Relaxed point defects in W11Ru4 (P42/mnm)

Each is one defect in a periodic cell, named by the atoms that it adds and removes. Nearby atoms may have rearranged, and its site needn't be the most stable one. Unless it was free, the lattice is the bulk crystal's, which may come from another functional.

One W vacancy (Ru16W43), relaxed in r2SCAN:
59
Lattice="0 0 9.9662 0 -9.6302 -4.9831 9.6302 0 4.9831" pbc="T T T"
W 1.772 -7.858 -1.242
Ru 7.184 -9.042 0
W 4.522 -8.383 0
W 3.82 -5.81 0
W 1.247 -5.108 0
Ru 0.589 -2.446 0
W 1.772 -7.858 1.242
W 6.594 -6.594 1.248
W 3.036 -3.036 1.248
W 8.674 -8.674 2.393
W 0.956 -0.956 2.393
W 6.068 -9.284 2.523
Ru 4.149 -7.354 2.507
W 9.284 -6.068 2.523
Ru 2.277 -5.482 2.507
W 4.815 -4.815 2.469
Ru 7.354 -4.149 2.507
W 0.347 -3.562 2.523
Ru 5.482 -2.277 2.507
W 3.562 -0.347 2.523
W 1.675 -7.955 3.728
W 6.574 -6.574 3.742
W 3.056 -3.056 3.742
W 7.955 -1.675 3.728
Ru 7.098 -8.967 4.983
W 4.437 -8.367 4.983
Ru 8.967 -7.098 4.983
W 3.832 -5.798 4.983
W 1.263 -5.193 4.983
W 8.367 -4.437 4.983
W 5.798 -3.832 4.983
Ru 0.663 -2.532 4.983
W 5.193 -1.263 4.983
Ru 2.532 -0.663 4.983
W 0 0 4.983
W 1.675 -7.955 6.238
W 6.574 -6.574 6.224
W 3.056 -3.056 6.224
W 7.955 -1.675 6.238
W 6.068 -9.284 7.444
W 9.284 -6.068 7.444
W 0.347 -3.562 7.444
W 3.562 -0.347 7.444
Ru 4.149 -7.354 7.459
Ru 2.277 -5.482 7.459
W 4.815 -4.815 7.497
Ru 7.354 -4.149 7.459
Ru 5.482 -2.277 7.459
W 8.674 -8.674 7.574
W 0.956 -0.956 7.574
W 6.594 -6.594 8.718
W 3.036 -3.036 8.718
W 7.858 -1.772 8.724
Ru 9.042 -7.184 9.966
W 8.383 -4.522 9.966
W 5.81 -3.82 9.966
W 5.108 -1.247 9.966
Ru 2.446 -0.589 9.966
W 7.858 -1.772 11.208

One Ru vacancy (Ru15W44), relaxed in r2SCAN:
59
Lattice="0 0 9.9662 0 -9.6302 -4.9831 9.6302 0 4.9831" pbc="T T T"
W 1.754 -7.881 -1.253
Ru 7.102 -8.968 0
W 4.448 -8.397 0
W 3.843 -5.806 0
W 1.244 -5.156 0
Ru 0.641 -2.533 0
W 6.584 -6.574 1.244
W 3.037 -3.04 1.238
W 1.754 -7.881 1.253
W 6.077 -9.295 2.495
W 8.648 -8.643 2.504
Ru 4.172 -7.35 2.49
W 9.285 -6.069 2.476
Ru 2.296 -5.487 2.46
W 4.788 -4.799 2.507
Ru 7.315 -4.175 2.523
Ru 5.467 -2.284 2.49
W 0.978 -0.984 2.491
W 3.559 -0.346 2.477
W 0.335 -3.553 2.563
W 1.764 -7.838 3.742
W 6.587 -6.593 3.741
W 2.933 -3.01 3.73
W 7.855 -1.769 3.747
W 0.002 -9.615 4.983
Ru 7.119 -9.01 4.983
W 4.477 -8.375 4.983
Ru 8.99 -7.136 4.983
W 3.828 -5.795 4.983
W 1.269 -5.04 4.983
W 8.371 -4.463 4.983
W 5.753 -3.855 4.983
W 5.148 -1.266 4.983
Ru 2.513 -0.681 4.983
W 0.027 -0.107 4.983
W 1.764 -7.838 6.224
W 6.587 -6.593 6.225
W 2.933 -3.01 6.236
W 7.855 -1.769 6.219
Ru 7.315 -4.175 7.443
W 0.335 -3.553 7.404
W 6.077 -9.295 7.471
W 8.648 -8.643 7.462
Ru 4.172 -7.35 7.476
W 9.285 -6.069 7.49
Ru 2.296 -5.487 7.507
W 4.788 -4.799 7.459
Ru 5.467 -2.284 7.476
W 0.978 -0.984 7.475
W 3.559 -0.346 7.489
W 6.584 -6.574 8.722
W 3.037 -3.04 8.728
W 7.911 -1.82 8.721
Ru 8.972 -7.067 9.966
W 8.414 -4.359 9.966
W 5.779 -3.854 9.966
W 5.169 -1.258 9.966
Ru 2.526 -0.643 9.966
W 7.911 -1.82 11.211
